Relaxed structures: KGeF3

One point defect at a time was put into KGeF3: F vacancy (4-fold site); K vacancy; K interstitial. The perfect cell has 30 atoms. Its lattice was held, and the atoms relaxed.

KGeF3 (P21/m), relaxed in PBEsol:
{"group": "P2_1/m", "cell": {"a": 4.591, "b": 5.588, "c": 7.235, "beta": 101.68}, "sites": [["F", "2e", 0.1995, 0.25, 0.1789], ["F", "4f", 0.3068, 0.5151, 0.677], ["Ge", "2e", 0.412, 0.75, 0.8602], ["K", "2e", 0.1904, 0.75, 0.3368]]}

A neutral F vacancy (4-fold site) in KGeF3 (P21/m), 30-atom cell, spin-polarized, relaxed in PBEsol:
29
Lattice="4.5889 -5.5879 0.1223 -2.9361 0 -7.1658 9.1779 5.5879 0.2445" pbc="T T T"
Ge -0.552 -1.406 -6.111
Ge 4.129 -1.377 -6.008
Ge 8.678 -1.43 -5.959
F 6.825 -1.367 -5.789
F 2.287 -1.381 -5.722
F 6.785 4.219 -5.566
K 1.971 -4.144 -4.903
F 4.343 -2.709 -4.73
F -0.377 -0.144 -4.68
F 4.323 -0.084 -4.687
F 8.853 -0.061 -4.698
F 4.187 2.903 -4.68
K 1.927 1.306 -4.634
F 8.876 2.859 -4.561
K 6.498 1.458 -4.545
F 2.113 -3.208 -2.336
K 4.299 -1.437 -2.269
K 8.764 -1.398 -2.216
F 1.909 0.017 -2.163
F 6.526 0.144 -2.176
K 9.03 3.957 -2.162
F 6.522 -2.94 -2.123
F 6.517 2.807 -2.121
F 4.023 1.368 -1.287
F 8.552 1.429 -1.117
Ge 2.202 1.37 -0.906
Ge 6.705 1.443 -0.848
F 4.055 -3.845 -0.598
Ge 11.369 1.568 -0.395

A neutral K interstitial in KGeF3 (P21/m), 30-atom cell, spin-polarized, relaxed in PBEsol:
31
Lattice="4.5889 -5.5879 0.1223 -2.9361 0 -7.1658 9.1779 5.5879 0.2445" pbc="T T T"
Ge -0.36 -1.359 -6.512
F 6.928 4.277 -6.481
Ge 8.614 -1.481 -6.097
Ge 4.001 -1.406 -6.041
F 2.169 -1.404 -5.672
F 6.819 -1.527 -5.577
F -0.534 -0.139 -5.032
F 8.654 2.921 -4.857
F 4.487 2.848 -4.818
K 1.826 -3.866 -4.693
F 4.245 -2.723 -4.741
F 9.012 -0.207 -4.667
F 4.245 -0.122 -4.714
K 6.588 0.975 -4.713
K 1.925 1.414 -4.682
K 6.552 4.119 -3.997
K 4.302 -1.439 -2.356
F 1.955 -2.892 -2.27
F 2.141 0.171 -2.286
F 6.523 -2.834 -2.178
F 6.509 0.154 -2.105
F 11.061 0.148 -2.026
F 6.849 2.688 -2.019
K 8.672 -1.295 -1.906
K 9.111 4.322 -1.858
F 4.067 -4.266 -1.299
F 4.048 1.725 -1.16
Ge 2.211 1.479 -0.937
F 8.562 1.115 -0.655
Ge 6.71 1.384 -0.66
Ge 11.428 1.412 -0.613
